Relaxed structures from a DFT study of an adlayer of acac on Si-terminated MnP-type RhSi(011) (axes b < a < c)

They can include metastable forms and reference structures, such as a clean host or a free molecule. Learned potentials proposed many of the starting structures, and made any amorphous part.

A slab (C5H7O2Rh48Si48), relaxed in rev-vdW-DF2 with the first 48 atoms held:
110
Lattice="13.2151 0 0 -5.5688 11.9845 0 0 0 27.5" pbc="T T F"
Si 12.645 1.027 6
Si 5.431 1.414 6
Si 7.949 4.023 6
Si 0.735 4.41 6
Si 3.253 7.019 6
Si 9.255 7.406 6
Si -1.443 10.016 6
Si 4.559 10.403 6
Rh 10.353 0.718 6.726
Rh 1.421 2.201 6.726
Rh 5.657 3.714 6.726
Rh 9.94 5.197 6.726
Rh 0.961 6.71 6.726
Rh 5.244 8.194 6.726
Rh -3.735 9.707 6.726
Rh 0.548 11.19 6.726
Rh 3.475 0.243 6.992
Rh 7.711 1.756 6.992
Rh -1.221 3.239 6.992
Rh 3.015 4.752 6.992
Rh 7.298 6.235 6.992
Rh -1.681 7.748 6.992
Rh 2.602 9.231 6.992
Rh 6.838 10.744 6.992
Si 3.701 2.543 7.718
Si 9.702 2.93 7.718
Si -0.995 5.539 7.718
Si 5.006 5.926 7.718
Si 7.524 8.535 7.718
Si 0.31 8.922 7.718
Si 2.828 11.531 7.718
Si -4.386 11.918 7.718
Si 0.161 2.173 8.795
Si 6.162 2.559 8.795
Si 8.68 5.169 8.795
Si 1.466 5.556 8.795
Si 3.984 8.165 8.795
Si -3.23 8.552 8.795
Si -0.712 11.161 8.795
Si 5.289 11.548 8.795
Rh 6.848 0.35 9.521
Rh 11.084 1.863 9.521
Rh 2.152 3.346 9.521
Rh 6.388 4.859 9.521
Rh -2.544 6.343 9.521
Rh 1.692 7.856 9.521
Rh 5.975 9.339 9.521
Rh -3.004 10.852 9.521
Rh 4.23 1.398 9.732
Rh 8.441 2.917 9.73
Rh -0.472 4.394 9.733
Rh 3.743 5.919 9.732
Rh 8.048 7.388 9.73
Rh -0.963 8.902 9.713
Rh 3.361 10.387 9.698
Rh 7.567 11.91 9.733
Si 1.068 10.075 10.422
Si 9.116 0.704 10.494
Si 1.931 1.086 10.474
Si 4.429 3.707 10.476
Si 10.448 4.079 10.489
Si -0.261 6.703 10.503
Si 5.753 7.073 10.476
Si 8.245 9.696 10.481
Si 5.66 0.441 11.709
Si 11.694 0.799 11.676
Si 0.911 3.482 11.672
Si 7.025 3.775 11.669
Si 9.452 6.459 11.672
Si 2.281 6.809 11.709
Si 4.741 9.456 11.652
Si -2.41 9.763 11.651
Rh 2.437 9.163 12.144
Rh 3.319 0.161 12.242
Rh 7.713 1.567 12.268
Rh -1.383 3.168 12.272
Rh 3.018 4.583 12.255
Rh 7.143 6.159 12.255
Rh -1.669 7.566 12.263
Rh 6.837 10.572 12.263
Rh -0.191 10.132 12.363
Rh 0.718 1.172 12.493
Rh 5.017 2.633 12.497
Rh 9.243 4.169 12.509
Rh 0.335 5.662 12.519
Rh 4.538 7.159 12.491
Rh 8.834 8.633 12.508
Rh 4.128 11.61 12.5
Si 2.715 2.346 13.014
Si 5.247 4.944 13.028
Si 6.529 8.336 13.033
Si -4.15 10.945 13.04
Si 9.919 1.935 13.062
Si -1.972 5.354 13.067
Si 0.57 8.026 13.223
Si 1.842 11.235 13.216
H 5.44 1.126 14.922
O 1.517 11.061 14.932
O 0.683 8.106 14.976
C 0.354 11.139 15.546
C 5.457 0.535 15.858
C -0.119 8.65 15.857
H -1.556 7.114 16.049
C -0.356 10.024 16.008
H 4.465 0.557 16.323
H 6.193 1.027 16.515
C -0.852 7.663 16.703
H -1.189 10.266 16.67
H -0.145 6.917 17.093
H -1.405 8.128 17.526

A slab (C5H7O2Rh48Si48), relaxed in rev-vdW-DF2 with the first 48 atoms held:
110
Lattice="13.2151 0 0 -5.5688 11.9845 0 0 0 27.5" pbc="T T F"
Si 12.645 1.027 6
Si 5.431 1.414 6
Si 7.949 4.023 6
Si 0.735 4.41 6
Si 3.253 7.019 6
Si 9.255 7.406 6
Si -1.443 10.016 6
Si 4.559 10.403 6
Rh 10.353 0.718 6.726
Rh 1.421 2.201 6.726
Rh 5.657 3.714 6.726
Rh 9.94 5.197 6.726
Rh 0.961 6.71 6.726
Rh 5.244 8.194 6.726
Rh -3.735 9.707 6.726
Rh 0.548 11.19 6.726
Rh 3.475 0.243 6.992
Rh 7.711 1.756 6.992
Rh -1.221 3.239 6.992
Rh 3.015 4.752 6.992
Rh 7.298 6.235 6.992
Rh -1.681 7.748 6.992
Rh 2.602 9.231 6.992
Rh 6.838 10.744 6.992
Si 3.701 2.543 7.718
Si 9.702 2.93 7.718
Si -0.995 5.539 7.718
Si 5.006 5.926 7.718
Si 7.524 8.535 7.718
Si 0.31 8.922 7.718
Si 2.828 11.531 7.718
Si -4.386 11.918 7.718
Si 0.161 2.173 8.795
Si 6.162 2.559 8.795
Si 8.68 5.169 8.795
Si 1.466 5.556 8.795
Si 3.984 8.165 8.795
Si -3.23 8.552 8.795
Si -0.712 11.161 8.795
Si 5.289 11.548 8.795
Rh 6.848 0.35 9.521
Rh 11.084 1.863 9.521
Rh 2.152 3.346 9.521
Rh 6.388 4.859 9.521
Rh -2.544 6.343 9.521
Rh 1.692 7.856 9.521
Rh 5.975 9.339 9.521
Rh -3.004 10.852 9.521
Rh 4.225 1.4 9.733
Rh -0.461 4.397 9.721
Rh 3.744 5.916 9.734
Rh -0.95 8.912 9.728
Rh 3.345 10.383 9.734
Rh 7.568 11.915 9.728
Rh 8.456 2.963 9.773
Rh 8.04 7.372 9.795
Si 9.119 0.714 10.468
Si 1.927 1.092 10.489
Si 4.404 3.72 10.496
Si 10.486 4.097 10.459
Si -0.267 6.7 10.497
Si 5.757 7.044 10.502
Si 8.244 9.719 10.46
Si 1.054 10.063 10.487
Si 4.717 9.452 11.648
Si 5.603 0.447 11.663
Si 11.704 0.814 11.656
Si 0.915 3.474 11.676
Si 6.911 3.825 11.659
Si 9.484 6.455 11.655
Si 2.307 6.769 11.683
Si -2.373 9.791 11.664
Rh 7.681 1.569 12.229
Rh -1.421 3.189 12.226
Rh -1.684 7.577 12.249
Rh 6.824 10.596 12.241
Rh 3.306 0.178 12.27
Rh 3.013 4.571 12.309
Rh 2.439 9.14 12.265
Rh 0.705 1.181 12.505
Rh 4.992 2.621 12.466
Rh 9.12 4.132 12.473
Rh 0.284 5.625 12.518
Rh 7.218 6.187 12.505
Rh 4.553 7.122 12.479
Rh 8.838 8.657 12.456
Rh -0.155 10.148 12.508
Rh 4.132 11.63 12.485
Si 9.926 1.949 12.992
Si 6.502 8.399 12.973
Si -4.157 10.945 13.026
Si 1.834 11.332 13.043
Si 2.698 2.353 13.072
Si 0.528 7.923 13.066
Si -2.003 5.321 13.235
Si 5.227 4.891 13.279
C 9.159 4.785 14.542
C 8.15 5.874 14.611
O 10.459 5.342 14.757
H 8.628 6.834 14.834
O 5.942 4.775 14.86
C 6.78 5.862 14.936
H 7.94 3.148 15.301
H 9.715 2.904 15.461
C 8.9 3.64 15.505
H 5.171 7.211 15.46
H 6.818 7.891 15.733
C 6.204 6.978 15.759
H 8.879 4.052 16.532
H 6.172 6.617 16.803

A slab (C5H7O2Rh48Si48), relaxed in rev-vdW-DF2 with the first 48 atoms held:
110
Lattice="13.2151 0 0 -5.5688 11.9845 0 0 0 27.5" pbc="T T F"
Si 12.645 1.027 6
Si 5.431 1.414 6
Si 7.949 4.023 6
Si 0.735 4.41 6
Si 3.253 7.019 6
Si 9.255 7.406 6
Si -1.443 10.016 6
Si 4.559 10.403 6
Rh 10.353 0.718 6.726
Rh 1.421 2.201 6.726
Rh 5.657 3.714 6.726
Rh 9.94 5.197 6.726
Rh 0.961 6.71 6.726
Rh 5.244 8.194 6.726
Rh -3.735 9.707 6.726
Rh 0.548 11.19 6.726
Rh 3.475 0.243 6.992
Rh 7.711 1.756 6.992
Rh -1.221 3.239 6.992
Rh 3.015 4.752 6.992
Rh 7.298 6.235 6.992
Rh -1.681 7.748 6.992
Rh 2.602 9.231 6.992
Rh 6.838 10.744 6.992
Si 3.701 2.543 7.718
Si 9.702 2.93 7.718
Si -0.995 5.539 7.718
Si 5.006 5.926 7.718
Si 7.524 8.535 7.718
Si 0.31 8.922 7.718
Si 2.828 11.531 7.718
Si -4.386 11.918 7.718
Si 0.161 2.173 8.795
Si 6.162 2.559 8.795
Si 8.68 5.169 8.795
Si 1.466 5.556 8.795
Si 3.984 8.165 8.795
Si -3.23 8.552 8.795
Si -0.712 11.161 8.795
Si 5.289 11.548 8.795
Rh 6.848 0.35 9.521
Rh 11.084 1.863 9.521
Rh 2.152 3.346 9.521
Rh 6.388 4.859 9.521
Rh -2.544 6.343 9.521
Rh 1.692 7.856 9.521
Rh 5.975 9.339 9.521
Rh -3.004 10.852 9.521
Rh 4.227 1.395 9.736
Rh 8.44 2.93 9.693
Rh -0.474 4.391 9.729
Rh 3.744 5.919 9.73
Rh 8.048 7.387 9.734
Rh -0.949 8.913 9.734
Rh 3.348 10.372 9.719
Rh 7.567 11.915 9.729
Si 9.127 0.719 10.425
Si 1.929 1.084 10.48
Si 4.425 3.706 10.473
Si 10.45 4.069 10.488
Si -0.268 6.7 10.49
Si 5.756 7.069 10.483
Si 8.254 9.7 10.474
Si 1.056 10.078 10.5
Si 7.012 3.795 11.65
Si 5.648 0.443 11.702
Si 11.668 0.823 11.715
Si 0.899 3.467 11.668
Si 9.446 6.447 11.676
Si 2.309 6.8 11.672
Si 4.735 9.422 11.654
Si -2.364 9.785 11.672
Rh 7.715 1.583 12.133
Rh 6.831 10.57 12.238
Rh 3.322 0.173 12.266
Rh -1.395 3.16 12.261
Rh 3.012 4.58 12.253
Rh 7.143 6.161 12.271
Rh -1.679 7.571 12.273
Rh 2.428 9.169 12.265
Rh 4.133 11.597 12.38
Rh 0.71 1.167 12.498
Rh 5.018 2.639 12.489
Rh 9.224 4.141 12.49
Rh 0.321 5.645 12.51
Rh 4.542 7.156 12.506
Rh 8.841 8.636 12.493
Rh -0.143 10.177 12.517
Si 2.708 2.35 13.024
Si 5.244 4.939 13.037
Si 6.542 8.341 13.037
Si -4.152 10.943 13.023
Si -1.992 5.316 13.061
Si 0.551 7.957 13.068
Si 9.845 1.897 13.215
Si 1.896 11.371 13.214
H 5.056 0.566 14.926
O 2.029 11.754 14.922
O 9.924 1.742 14.964
C 7.062 0.757 15.605
C 5.602 0.646 15.885
C 9.169 2.14 15.951
C 7.821 1.798 16.145
H 10.077 4.017 16.329
H -0.168 11.692 16.429
H 5.214 1.499 16.453
H 7.303 2.404 16.89
C 9.848 3.089 16.883
H 10.816 2.666 17.191
H 9.246 3.327 17.767

A slab (C5H7O2Rh48Si48), relaxed in rev-vdW-DF2 with the first 48 atoms held:
110
Lattice="13.2151 0 0 -5.5688 11.9845 0 0 0 27.5" pbc="T T F"
Si 12.645 1.027 6
Si 5.431 1.414 6
Si 7.949 4.023 6
Si 0.735 4.41 6
Si 3.253 7.019 6
Si 9.255 7.406 6
Si -1.443 10.016 6
Si 4.559 10.403 6
Rh 10.353 0.718 6.726
Rh 1.421 2.201 6.726
Rh 5.657 3.714 6.726
Rh 9.94 5.197 6.726
Rh 0.961 6.71 6.726
Rh 5.244 8.194 6.726
Rh -3.735 9.707 6.726
Rh 0.548 11.19 6.726
Rh 3.475 0.243 6.992
Rh 7.711 1.756 6.992
Rh -1.221 3.239 6.992
Rh 3.015 4.752 6.992
Rh 7.298 6.235 6.992
Rh -1.681 7.748 6.992
Rh 2.602 9.231 6.992
Rh 6.838 10.744 6.992
Si 3.701 2.543 7.718
Si 9.702 2.93 7.718
Si -0.995 5.539 7.718
Si 5.006 5.926 7.718
Si 7.524 8.535 7.718
Si 0.31 8.922 7.718
Si 2.828 11.531 7.718
Si -4.386 11.918 7.718
Si 0.161 2.173 8.795
Si 6.162 2.559 8.795
Si 8.68 5.169 8.795
Si 1.466 5.556 8.795
Si 3.984 8.165 8.795
Si -3.23 8.552 8.795
Si -0.712 11.161 8.795
Si 5.289 11.548 8.795
Rh 6.848 0.35 9.521
Rh 11.084 1.863 9.521
Rh 2.152 3.346 9.521
Rh 6.388 4.859 9.521
Rh -2.544 6.343 9.521
Rh 1.692 7.856 9.521
Rh 5.975 9.339 9.521
Rh -3.004 10.852 9.521
Rh 4.226 1.393 9.724
Rh 8.44 2.926 9.733
Rh -0.468 4.392 9.73
Rh 3.743 5.917 9.714
Rh 8.048 7.388 9.715
Rh -0.952 8.913 9.732
Rh 3.351 10.384 9.729
Rh 7.566 11.906 9.727
Si 9.117 0.712 10.476
Si 1.937 1.088 10.473
Si 4.43 3.706 10.488
Si 10.453 4.08 10.471
Si -0.267 6.699 10.478
Si 5.75 7.074 10.469
Si 8.252 9.693 10.488
Si 1.056 10.073 10.477
Si 5.604 0.472 11.668
Si 11.697 0.782 11.655
Si 0.959 3.444 11.699
Si 6.961 3.814 11.704
Si 9.438 6.466 11.659
Si 2.319 6.772 11.658
Si 4.748 9.45 11.671
Si -2.388 9.786 11.668
Rh 3.301 0.169 12.243
Rh -1.375 3.163 12.244
Rh 3.03 4.572 12.221
Rh 7.144 6.178 12.208
Rh 7.7 1.588 12.257
Rh -1.679 7.572 12.258
Rh 2.442 9.154 12.252
Rh 6.835 10.558 12.263
Rh 0.701 1.154 12.453
Rh 4.997 2.635 12.487
Rh 9.227 4.161 12.485
Rh 0.321 5.63 12.499
Rh 4.533 7.149 12.48
Rh 8.844 8.639 12.51
Rh -0.157 10.157 12.496
Rh 4.135 11.63 12.496
Si 9.939 1.956 13.019
Si -1.985 5.335 13.024
Si 0.549 7.939 13.033
Si 1.835 11.337 13.033
Si 6.53 8.313 13.053
Si -4.147 10.948 13.062
Si 2.686 2.31 13.216
Si 5.241 4.979 13.228
O 5.749 4.861 14.939
O 2.491 2.49 14.973
H 7.958 3.433 15.096
H 2.689 5.178 15.098
H 4.933 1.707 15.507
C 4.773 2.789 15.479
C 3.447 3.253 15.479
C 5.878 3.647 15.459
C 7.238 3.288 15.923
C 2.989 4.57 15.98
H 7.294 2.259 16.296
H 2.072 4.416 16.569
H 3.745 5.113 16.556
H 7.537 3.988 16.722

A slab (C5H7O2Rh48Si48), relaxed in rev-vdW-DF2 with the first 48 atoms held:
110
Lattice="13.2151 0 0 -5.5688 11.9845 0 0 0 27.5" pbc="T T F"
Si 12.645 1.027 6
Si 5.431 1.414 6
Si 7.949 4.023 6
Si 0.735 4.41 6
Si 3.253 7.019 6
Si 9.255 7.406 6
Si -1.443 10.016 6
Si 4.559 10.403 6
Rh 10.353 0.718 6.726
Rh 1.421 2.201 6.726
Rh 5.657 3.714 6.726
Rh 9.94 5.197 6.726
Rh 0.961 6.71 6.726
Rh 5.244 8.194 6.726
Rh -3.735 9.707 6.726
Rh 0.548 11.19 6.726
Rh 3.475 0.243 6.992
Rh 7.711 1.756 6.992
Rh -1.221 3.239 6.992
Rh 3.015 4.752 6.992
Rh 7.298 6.235 6.992
Rh -1.681 7.748 6.992
Rh 2.602 9.231 6.992
Rh 6.838 10.744 6.992
Si 3.701 2.543 7.718
Si 9.702 2.93 7.718
Si -0.995 5.539 7.718
Si 5.006 5.926 7.718
Si 7.524 8.535 7.718
Si 0.31 8.922 7.718
Si 2.828 11.531 7.718
Si -4.386 11.918 7.718
Si 0.161 2.173 8.795
Si 6.162 2.559 8.795
Si 8.68 5.169 8.795
Si 1.466 5.556 8.795
Si 3.984 8.165 8.795
Si -3.23 8.552 8.795
Si -0.712 11.161 8.795
Si 5.289 11.548 8.795
Rh 6.848 0.35 9.521
Rh 11.084 1.863 9.521
Rh 2.152 3.346 9.521
Rh 6.388 4.859 9.521
Rh -2.544 6.343 9.521
Rh 1.692 7.856 9.521
Rh 5.975 9.339 9.521
Rh -3.004 10.852 9.521
Rh 4.226 1.393 9.717
Rh 8.44 2.92 9.729
Rh -0.467 4.392 9.731
Rh 3.745 5.919 9.717
Rh 8.046 7.384 9.727
Rh -0.953 8.916 9.732
Rh 3.351 10.383 9.731
Rh 7.565 11.909 9.722
Si 9.123 0.708 10.477
Si 1.939 1.08 10.481
Si 4.425 3.705 10.468
Si 10.453 4.076 10.476
Si -0.268 6.702 10.475
Si 5.751 7.075 10.488
Si 8.254 9.707 10.474
Si 1.054 10.072 10.477
Si 5.596 0.461 11.663
Si 11.708 0.78 11.661
Si 0.956 3.43 11.702
Si 7.007 3.796 11.671
Si 9.435 6.443 11.66
Si 2.324 6.788 11.657
Si 4.749 9.451 11.668
Si -2.422 9.815 11.701
Rh 3.299 0.185 12.233
Rh 3.024 4.586 12.22
Rh 6.848 10.555 12.247
Rh 7.705 1.579 12.253
Rh -1.372 3.156 12.251
Rh 7.131 6.155 12.267
Rh -1.683 7.577 12.251
Rh 2.441 9.161 12.256
Rh 8.834 8.611 12.445
Rh 0.711 1.142 12.462
Rh 5.007 2.633 12.471
Rh 9.242 4.159 12.498
Rh 0.324 5.629 12.487
Rh 4.544 7.17 12.509
Rh -0.166 10.155 12.498
Rh 4.141 11.629 12.499
Si 9.939 1.948 13.03
Si 5.223 4.935 13.048
Si -1.974 5.339 13.028
Si 0.546 7.938 13.019
Si 1.831 11.334 13.034
Si 6.546 8.345 13.061
Si 2.732 2.371 13.22
Si -4.173 10.92 13.232
H 0.031 1.483 14.826
O 2.507 2.52 14.985
O -3.952 10.583 14.964
H -1.574 9.373 15.136
C 2.059 1.374 15.481
C -2.867 10.984 15.612
C 2.986 0.352 15.739
C 0.606 1.313 15.767
H 4.025 0.648 15.906
C -1.94 9.905 16.036
H 0.29 0.372 16.227
H 0.354 2.171 16.414
H -2.495 9.159 16.627
H -1.09 10.286 16.614

A slab (C10H14O4Rh48Si48), relaxed in rev-vdW-DF2 with the first 48 atoms held:
124
Lattice="13.2151 0 0 -5.5688 11.9845 0 0 0 27.5" pbc="T T F"
Si 12.645 1.027 6
Si 5.431 1.414 6
Si 7.949 4.023 6
Si 0.735 4.41 6
Si 3.253 7.019 6
Si 9.255 7.406 6
Si -1.443 10.016 6
Si 4.559 10.403 6
Rh 10.353 0.718 6.726
Rh 1.421 2.201 6.726
Rh 5.657 3.714 6.726
Rh 9.94 5.197 6.726
Rh 0.961 6.71 6.726
Rh 5.244 8.194 6.726
Rh -3.735 9.707 6.726
Rh 0.548 11.19 6.726
Rh 3.475 0.243 6.992
Rh 7.711 1.756 6.992
Rh -1.221 3.239 6.992
Rh 3.015 4.752 6.992
Rh 7.298 6.235 6.992
Rh -1.681 7.748 6.992
Rh 2.602 9.231 6.992
Rh 6.838 10.744 6.992
Si 3.701 2.543 7.718
Si 9.702 2.93 7.718
Si -0.995 5.539 7.718
Si 5.006 5.926 7.718
Si 7.524 8.535 7.718
Si 0.31 8.922 7.718
Si 2.828 11.531 7.718
Si -4.386 11.918 7.718
Si 0.161 2.173 8.795
Si 6.162 2.559 8.795
Si 8.68 5.169 8.795
Si 1.466 5.556 8.795
Si 3.984 8.165 8.795
Si -3.23 8.552 8.795
Si -0.712 11.161 8.795
Si 5.289 11.548 8.795
Rh 6.848 0.35 9.521
Rh 11.084 1.863 9.521
Rh 2.152 3.346 9.521
Rh 6.388 4.859 9.521
Rh -2.544 6.343 9.521
Rh 1.692 7.856 9.521
Rh 5.975 9.339 9.521
Rh -3.004 10.852 9.521
Rh 4.24 1.399 9.702
Rh 8.439 2.919 9.732
Rh -0.465 4.396 9.735
Rh 3.742 5.918 9.73
Rh 8.049 7.39 9.732
Rh -0.966 8.906 9.711
Rh 3.362 10.387 9.7
Rh 7.556 11.901 9.715
Si 1.945 1.085 10.421
Si 1.069 10.071 10.421
Si 9.108 0.703 10.493
Si 4.419 3.704 10.483
Si 10.45 4.081 10.479
Si -0.259 6.707 10.492
Si 5.752 7.072 10.482
Si 8.252 9.697 10.502
Si 5.654 0.433 11.699
Si 11.66 0.771 11.663
Si 0.951 3.448 11.714
Si 7.01 3.774 11.68
Si 9.437 6.474 11.68
Si 2.29 6.791 11.714
Si 4.746 9.45 11.661
Si -2.447 9.786 11.696
Rh 3.312 0.165 12.141
Rh 2.433 9.153 12.148
Rh -1.385 3.153 12.246
Rh -1.672 7.567 12.24
Rh 7.704 1.564 12.265
Rh 3.014 4.565 12.253
Rh 7.135 6.156 12.262
Rh 6.843 10.559 12.256
Rh 0.677 1.144 12.356
Rh -0.202 10.127 12.353
Rh 4.999 2.607 12.484
Rh 9.24 4.166 12.499
Rh 0.331 5.647 12.509
Rh 4.539 7.158 12.496
Rh 8.843 8.653 12.528
Rh 4.116 11.603 12.504
Si 5.221 4.922 13.044
Si -1.975 5.35 13.031
Si 9.914 1.934 13.058
Si 6.533 8.342 13.055
Si 2.714 2.249 13.192
Si 0.563 8.014 13.213
Si -4.132 11.021 13.221
Si 1.829 11.223 13.217
H 5.514 1.251 14.855
O 2.407 2.147 14.925
H 0.83 4.245 14.863
O 1.468 11.126 14.934
O 0.605 8.135 14.977
O -4.024 11.177 14.984
C 0.237 11.206 15.414
C 1.204 2.243 15.468
H 6.736 10.3 15.646
C 5.352 0.602 15.739
H -1.832 7.248 15.681
C -0.327 8.724 15.696
C -4.952 11.751 15.729
C 0.415 1.147 15.847
C 0.779 3.634 15.789
C -0.56 10.104 15.76
H 4.3 0.652 16.039
H -0.232 3.688 16.209
H -1.486 10.377 16.271
H -0.48 1.421 16.409
C -1.217 7.782 16.434
C 7.352 10.796 16.423
H 5.997 1.012 16.535
H 1.506 4.087 16.484
H -0.61 7.019 16.943
H 7.939 10 16.906
H -1.878 8.284 17.15
H 6.693 11.279 17.152

A slab (C10H14O4Rh48Si48), relaxed in rev-vdW-DF2 with the first 48 atoms held:
124
Lattice="13.2151 0 0 -5.5688 11.9845 0 0 0 27.5" pbc="T T F"
Si 12.645 1.027 6
Si 5.431 1.414 6
Si 7.949 4.023 6
Si 0.735 4.41 6
Si 3.253 7.019 6
Si 9.255 7.406 6
Si -1.443 10.016 6
Si 4.559 10.403 6
Rh 10.353 0.718 6.726
Rh 1.421 2.201 6.726
Rh 5.657 3.714 6.726
Rh 9.94 5.197 6.726
Rh 0.961 6.71 6.726
Rh 5.244 8.194 6.726
Rh -3.735 9.707 6.726
Rh 0.548 11.19 6.726
Rh 3.475 0.243 6.992
Rh 7.711 1.756 6.992
Rh -1.221 3.239 6.992
Rh 3.015 4.752 6.992
Rh 7.298 6.235 6.992
Rh -1.681 7.748 6.992
Rh 2.602 9.231 6.992
Rh 6.838 10.744 6.992
Si 3.701 2.543 7.718
Si 9.702 2.93 7.718
Si -0.995 5.539 7.718
Si 5.006 5.926 7.718
Si 7.524 8.535 7.718
Si 0.31 8.922 7.718
Si 2.828 11.531 7.718
Si -4.386 11.918 7.718
Si 0.161 2.173 8.795
Si 6.162 2.559 8.795
Si 8.68 5.169 8.795
Si 1.466 5.556 8.795
Si 3.984 8.165 8.795
Si -3.23 8.552 8.795
Si -0.712 11.161 8.795
Si 5.289 11.548 8.795
Rh 6.848 0.35 9.521
Rh 11.084 1.863 9.521
Rh 2.152 3.346 9.521
Rh 6.388 4.859 9.521
Rh -2.544 6.343 9.521
Rh 1.692 7.856 9.521
Rh 5.975 9.339 9.521
Rh -3.004 10.852 9.521
Rh 4.222 1.393 9.735
Rh 8.442 2.916 9.732
Rh 8.052 7.379 9.713
Rh -0.952 8.93 9.722
Rh 3.353 10.384 9.732
Rh 7.572 11.924 9.701
Rh -0.438 4.423 9.777
Rh 3.734 5.904 9.796
Si 8.266 9.704 10.438
Si 9.114 0.701 10.481
Si 1.959 1.053 10.5
Si 4.397 3.695 10.504
Si 10.458 4.071 10.467
Si -0.269 6.744 10.456
Si 5.778 7.086 10.469
Si 1.055 10.071 10.497
Si 11.687 0.765 11.649
Si 9.447 6.434 11.649
Si 5.568 0.443 11.692
Si 0.989 3.376 11.668
Si 7.011 3.769 11.65
Si 2.296 6.821 11.657
Si 4.767 9.431 11.704
Si -2.413 9.799 11.731
Rh 6.836 10.548 12.126
Rh 7.683 1.563 12.249
Rh -1.382 3.124 12.235
Rh 7.153 6.165 12.226
Rh -1.654 7.541 12.215
Rh 3.276 0.144 12.32
Rh 2.447 9.151 12.25
Rh 4.558 7.169 12.448
Rh 8.839 8.598 12.403
Rh 0.688 1.113 12.456
Rh 4.971 2.634 12.481
Rh 9.235 4.143 12.483
Rh 3.001 4.649 12.522
Rh 0.337 5.519 12.473
Rh -0.166 10.109 12.515
Rh 4.127 11.615 12.503
Si 9.93 1.929 13.033
Si 5.316 4.953 12.984
Si -1.983 5.323 12.986
Si 1.819 11.303 13.052
Si 0.531 7.915 13.226
Si 6.582 8.357 13.205
Si -4.25 10.881 13.247
Si 2.654 2.282 13.281
C 0.907 5.837 14.54
C 2.318 5.382 14.602
H 0.028 1.219 14.791
H 2.991 6.219 14.817
O 0.864 7.252 14.758
O 2.246 2.915 14.86
C 2.892 4.131 14.906
O 6.479 8.498 14.943
O -4.644 10.621 14.977
H -0.067 4.045 15.299
H 4.789 3.234 15.445
H 3.882 8.841 15.389
C -0.019 5.122 15.509
H -1.029 5.555 15.47
C 7.61 11.262 15.6
C 4.146 4.077 15.736
H 4.725 5.013 15.698
C 5.898 9.386 15.719
C 0.147 0.734 15.8
C 6.414 10.648 16.013
H 1.169 0.979 16.118
C 4.571 8.959 16.249
H 12.618 1.176 16.474
H 0.37 5.269 16.535
H 5.766 11.274 16.628
H 4.661 7.965 16.716
H 3.829 3.911 16.781
H 4.141 9.67 16.962

A slab (C10H14O4Rh48Si48), relaxed in rev-vdW-DF2 with the first 48 atoms held:
124
Lattice="13.2151 0 0 -5.5688 11.9845 0 0 0 27.5" pbc="T T F"
Si 12.645 1.027 6
Si 5.431 1.414 6
Si 7.949 4.023 6
Si 0.735 4.41 6
Si 3.253 7.019 6
Si 9.255 7.406 6
Si -1.443 10.016 6
Si 4.559 10.403 6
Rh 10.353 0.718 6.726
Rh 1.421 2.201 6.726
Rh 5.657 3.714 6.726
Rh 9.94 5.197 6.726
Rh 0.961 6.71 6.726
Rh 5.244 8.194 6.726
Rh -3.735 9.707 6.726
Rh 0.548 11.19 6.726
Rh 3.475 0.243 6.992
Rh 7.711 1.756 6.992
Rh -1.221 3.239 6.992
Rh 3.015 4.752 6.992
Rh 7.298 6.235 6.992
Rh -1.681 7.748 6.992
Rh 2.602 9.231 6.992
Rh 6.838 10.744 6.992
Si 3.701 2.543 7.718
Si 9.702 2.93 7.718
Si -0.995 5.539 7.718
Si 5.006 5.926 7.718
Si 7.524 8.535 7.718
Si 0.31 8.922 7.718
Si 2.828 11.531 7.718
Si -4.386 11.918 7.718
Si 0.161 2.173 8.795
Si 6.162 2.559 8.795
Si 8.68 5.169 8.795
Si 1.466 5.556 8.795
Si 3.984 8.165 8.795
Si -3.23 8.552 8.795
Si -0.712 11.161 8.795
Si 5.289 11.548 8.795
Rh 6.848 0.35 9.521
Rh 11.084 1.863 9.521
Rh 2.152 3.346 9.521
Rh 6.388 4.859 9.521
Rh -2.544 6.343 9.521
Rh 1.692 7.856 9.521
Rh 5.975 9.339 9.521
Rh -3.004 10.852 9.521
Rh 4.236 1.397 9.701
Rh -0.466 4.396 9.705
Rh 3.743 5.914 9.727
Rh 8.053 7.387 9.729
Rh -0.952 8.915 9.734
Rh 3.351 10.384 9.732
Rh 7.556 11.9 9.707
Rh 8.449 2.939 9.756
Si 1.944 1.081 10.417
Si 9.125 0.715 10.483
Si 4.42 3.698 10.483
Si 10.433 4.102 10.5
Si -0.276 6.699 10.479
Si 5.751 7.076 10.472
Si 8.266 9.698 10.485
Si 1.056 10.068 10.485
Si 5.62 0.457 11.659
Si 11.648 0.781 11.661
Si 0.954 3.42 11.687
Si 6.982 3.771 11.663
Si 9.477 6.426 11.695
Si 2.322 6.777 11.673
Si 4.736 9.458 11.668
Si -2.4 9.78 11.718
Rh 3.304 0.16 12.148
Rh -1.393 3.164 12.146
Rh 7.729 1.569 12.238
Rh 3.009 4.554 12.243
Rh 7.122 6.146 12.234
Rh 6.851 10.555 12.224
Rh 0.667 1.135 12.343
Rh -1.674 7.546 12.26
Rh 2.44 9.153 12.269
Rh 4.993 2.611 12.49
Rh 0.33 5.598 12.475
Rh 4.541 7.157 12.498
Rh 8.855 8.636 12.496
Rh -0.154 10.155 12.501
Rh 4.143 11.632 12.492
Rh 9.164 4.179 12.62
Si 5.208 4.923 13.045
Si 0.534 7.918 13.042
Si 6.54 8.348 13.005
Si 1.842 11.343 13.063
Si 10.023 1.959 13.222
Si 2.702 2.233 13.209
Si -1.887 5.237 13.236
Si -4.139 11.007 13.215
H 9.31 7.163 14.608
C 9.448 5.002 14.744
O 2.346 2.187 14.925
H 0.878 4.326 14.886
O 10.847 5.047 14.867
O 10.135 1.955 14.973
O -4.137 11.205 14.972
H 7.786 6.365 15.122
C 8.681 3.856 15.195
C 8.88 6.33 15.192
C 1.127 2.292 15.426
H 6.524 10.45 15.442
C 9.045 2.554 15.488
H 7.666 4.122 15.502
C -5.102 11.81 15.636
H 7.835 0.823 15.72
C 0.286 1.212 15.73
C 0.718 3.679 15.774
H -0.325 3.757 16.101
H -0.647 1.506 16.215
H 9.193 6.474 16.242
C 8.2 1.667 16.335
C 7.121 10.894 16.266
H 1.396 4.071 16.552
H 7.346 2.194 16.774
H 7.639 10.06 16.763
H 6.446 11.402 16.962
H 8.815 1.229 17.138
